Relaxed structures from a DFT study of these cases:
- Cu (Fm-3m)
- pseudomorphic Cu on Pt(100)

They can include metastable forms and reference structures, such as a clean host or a free molecule. Learned potentials proposed many of the starting structures, and made any amorphous part.

Whole layers (CuPt9, net moment 1.3 μB), relaxed in r2SCAN+rVV10 with the first 2 atoms held:
10
Lattice="2.7759 0 0 0 2.7759 0 0 0 37.7" pbc="T T F"
Pt 0 0 2
Pt 1.388 1.388 3.963
Pt 0 0 5.911
Pt 1.388 1.388 7.874
Pt 2.775 2.775 9.843
Pt 1.388 1.388 11.808
Pt 2.776 2.776 13.768
Pt 1.388 1.388 15.731
Pt 0 0 17.724
Cu 1.388 1.388 19.374

Whole layers (CuPt9), relaxed in PBEsol with the first 2 atoms held:
10
Lattice="2.7707 0 0 0 2.7707 0 0 0 37.6299" pbc="T T F"
Pt 0 0 1.996
Pt 1.385 1.385 3.955
Pt 0 0 5.901
Pt 1.385 1.385 7.861
Pt 0 0 9.825
Pt 1.385 1.385 11.786
Pt 0 0 13.744
Pt 1.385 1.385 15.703
Pt 0 0 17.684
Cu 1.385 1.385 19.336

Whole layers (CuPt9), relaxed in rev-vdW-DF2 with the first 2 atoms held:
10
Lattice="2.7964 0 0 0 2.7964 0 0 0 37.9786" pbc="T T F"
Pt 0 0 2.015
Pt 1.398 1.398 3.992
Pt 0 0 5.956
Pt 1.398 1.398 7.932
Pt 0 0 9.914
Pt 1.398 1.398 11.893
Pt 0 0 13.869
Pt 1.398 1.398 15.846
Pt 0 0 17.849
Cu 1.398 1.398 19.529

Whole layers (CuPt9), relaxed in RPBE with the first 2 atoms held:
10
Lattice="2.8235 0 0 0 2.8235 0 0 0 38.3462" pbc="T T F"
Pt 0 0 2.034
Pt 1.412 1.412 4.031
Pt 0 0 6.012
Pt 1.412 1.412 8.007
Pt 0 0 10.008
Pt 1.412 1.412 12.006
Pt 0 0 14.001
Pt 1.412 1.412 15.997
Pt 0 0 18.02
Cu 1.412 1.412 19.723

Whole layers (Cu2Pt9, net moment 1.3 μB), relaxed in r2SCAN+rVV10 with the first 2 atoms held:
11
Lattice="2.7759 0 0 0 2.7759 0 0 0 37.7" pbc="T T F"
Pt 0 0 2
Pt 1.388 1.388 3.963
Pt 0 0 5.913
Pt 1.389 1.389 7.879
Pt 0.001 0.001 9.848
Pt 1.389 1.389 11.812
Pt 0.002 0.002 13.77
Pt 1.39 1.39 15.735
Pt 0.002 0.002 17.725
Cu 1.39 1.39 19.47
Cu 0.002 0.002 20.906

Whole layers (Cu2Pt9), relaxed in PBEsol with the first 2 atoms held:
11
Lattice="2.7707 0 0 0 2.7707 0 0 0 37.6299" pbc="T T F"
Pt 0 0 1.996
Pt 1.385 1.385 3.955
Pt 0.001 0.001 5.901
Pt 1.387 1.387 7.861
Pt 0.003 0.003 9.824
Pt 1.389 1.389 11.785
Pt 0.004 0.004 13.741
Pt 1.39 1.39 15.7
Pt 0.004 0.004 17.677
Cu 1.389 1.389 19.423
Cu 0.004 0.004 20.867

Whole layers (Cu2Pt9), relaxed in rev-vdW-DF2 with the first 2 atoms held:
11
Lattice="2.7964 0 0 0 2.7964 0 0 0 37.9786" pbc="T T F"
Pt 0 0 2.015
Pt 1.398 1.398 3.992
Pt 0 0 5.956
Pt 1.398 1.398 7.933
Pt 0 0 9.915
Pt 1.398 1.398 11.893
Pt 0 0 13.868
Pt 1.398 1.398 15.846
Pt 0 0 17.845
Cu 1.398 1.398 19.613
Cu 0 0 21.092

Whole layers (Cu2Pt9), relaxed in RPBE with the first 2 atoms held:
11
Lattice="2.8235 0 0 0 2.8235 0 0 0 38.3462" pbc="T T F"
Pt 0 0 2.034
Pt 1.412 1.412 4.031
Pt 0 0 6.012
Pt 1.412 1.412 8.009
Pt 0 0 10.01
Pt 1.412 1.412 12.008
Pt 0 0 14.001
Pt 1.412 1.412 15.999
Pt 0 0 18.017
Cu 1.412 1.412 19.819
Cu 0 0 21.352

Whole layers (Cu3Pt9, net moment 1.4 μB), relaxed in r2SCAN+rVV10 with the first 2 atoms held:
12
Lattice="2.7759 0 0 0 2.7759 0 0 0 37.7" pbc="T T F"
Pt 0 0 2
Pt 1.388 1.388 3.963
Pt 2.774 2.774 5.913
Pt 1.384 1.384 7.878
Pt 2.77 2.77 9.847
Pt 1.381 1.381 11.81
Pt 2.768 2.768 13.767
Pt 1.379 1.379 15.73
Pt 2.767 2.767 17.728
Cu 1.379 1.379 19.43
Cu 2.767 2.767 20.927
Cu 1.379 1.379 22.355

Whole layers (Cu3Pt9), relaxed in PBEsol with the first 2 atoms held:
12
Lattice="2.7707 0 0 0 2.7707 0 0 0 37.6299" pbc="T T F"
Pt 0 0 1.996
Pt 1.385 1.385 3.955
Pt 2.77 2.77 5.902
Pt 1.383 1.383 7.861
Pt 2.768 2.768 9.824
Pt 1.381 1.381 11.784
Pt 2.766 2.766 13.739
Pt 1.38 1.38 15.697
Pt 2.765 2.765 17.684
Cu 1.379 1.379 19.392
Cu 2.765 2.765 20.9
Cu 1.379 1.379 22.337

Whole layers (Cu3Pt9), relaxed in rev-vdW-DF2 with the first 2 atoms held:
12
Lattice="2.7964 0 0 0 2.7964 0 0 0 37.9786" pbc="T T F"
Pt 0 0 2.015
Pt 1.398 1.398 3.992
Pt 2.795 2.795 5.956
Pt 1.395 1.395 7.932
Pt 2.793 2.793 9.913
Pt 1.393 1.393 11.891
Pt 2.79 2.79 13.863
Pt 1.391 1.391 15.841
Pt 2.789 2.789 17.848
Cu 1.391 1.391 19.577
Cu 2.79 2.79 21.116
Cu 1.391 1.391 22.589

Whole layers (Cu3Pt9), relaxed in RPBE with the first 2 atoms held:
12
Lattice="2.8235 0 0 0 2.8235 0 0 0 38.3462" pbc="T T F"
Pt 0 0 2.034
Pt 1.412 1.412 4.031
Pt 0 0 6.013
Pt 1.413 1.413 8.01
Pt 0.002 0.002 10.011
Pt 1.414 1.414 12.009
Pt 0.002 0.002 14.001
Pt 1.413 1.413 15.997
Pt 0.001 0.001 18.023
Cu 1.413 1.413 19.784
Cu 0.001 0.001 21.384
Cu 1.413 1.413 22.907

Whole layers (CuPt9, net moment 1.2 μB), relaxed in r2SCAN+rVV10 with the first 2 atoms held:
10
Lattice="2.7759 0 0 0 2.7759 0 0 0 37.7" pbc="T T F"
Pt 0 0 2
Pt 1.388 1.388 3.963
Pt 2.775 2.775 5.912
Pt 1.387 1.387 7.875
Pt 2.774 2.774 9.841
Pt 1.386 1.386 11.803
Pt 2.774 2.774 13.768
Pt 1.386 1.386 15.744
Cu 2.774 2.774 17.503
Pt 1.386 1.386 19.201

Whole layers (CuPt9), relaxed in PBEsol with the first 2 atoms held:
10
Lattice="2.7707 0 0 0 2.7707 0 0 0 37.6299" pbc="T T F"
Pt 0 0 1.996
Pt 1.385 1.385 3.955
Pt 0 0 5.902
Pt 1.385 1.385 7.861
Pt 2.77 2.77 9.821
Pt 1.385 1.385 11.78
Pt 2.77 2.77 13.741
Pt 1.385 1.385 15.707
Cu 2.77 2.77 17.466
Pt 1.385 1.385 19.162

Whole layers (CuPt9), relaxed in rev-vdW-DF2 with the first 2 atoms held:
10
Lattice="2.7964 0 0 0 2.7964 0 0 0 37.9786" pbc="T T F"
Pt 0 0 2.015
Pt 1.398 1.398 3.992
Pt 0 0 5.956
Pt 1.398 1.398 7.933
Pt 2.796 2.796 9.912
Pt 1.398 1.398 11.889
Pt 2.796 2.796 13.868
Pt 1.398 1.398 15.855
Cu 2.796 2.796 17.635
Pt 1.397 1.397 19.358

Whole layers (CuPt9), relaxed in RPBE with the first 2 atoms held:
10
Lattice="2.8235 0 0 0 2.8235 0 0 0 38.3462" pbc="T T F"
Pt 0 0 2.034
Pt 1.412 1.412 4.031
Pt 0 0 6.012
Pt 1.412 1.412 8.007
Pt 0 0 10.005
Pt 1.412 1.412 12.001
Pt 2.823 2.823 13.998
Pt 1.411 1.411 16.004
Cu 2.823 2.823 17.823
Pt 1.411 1.411 19.578
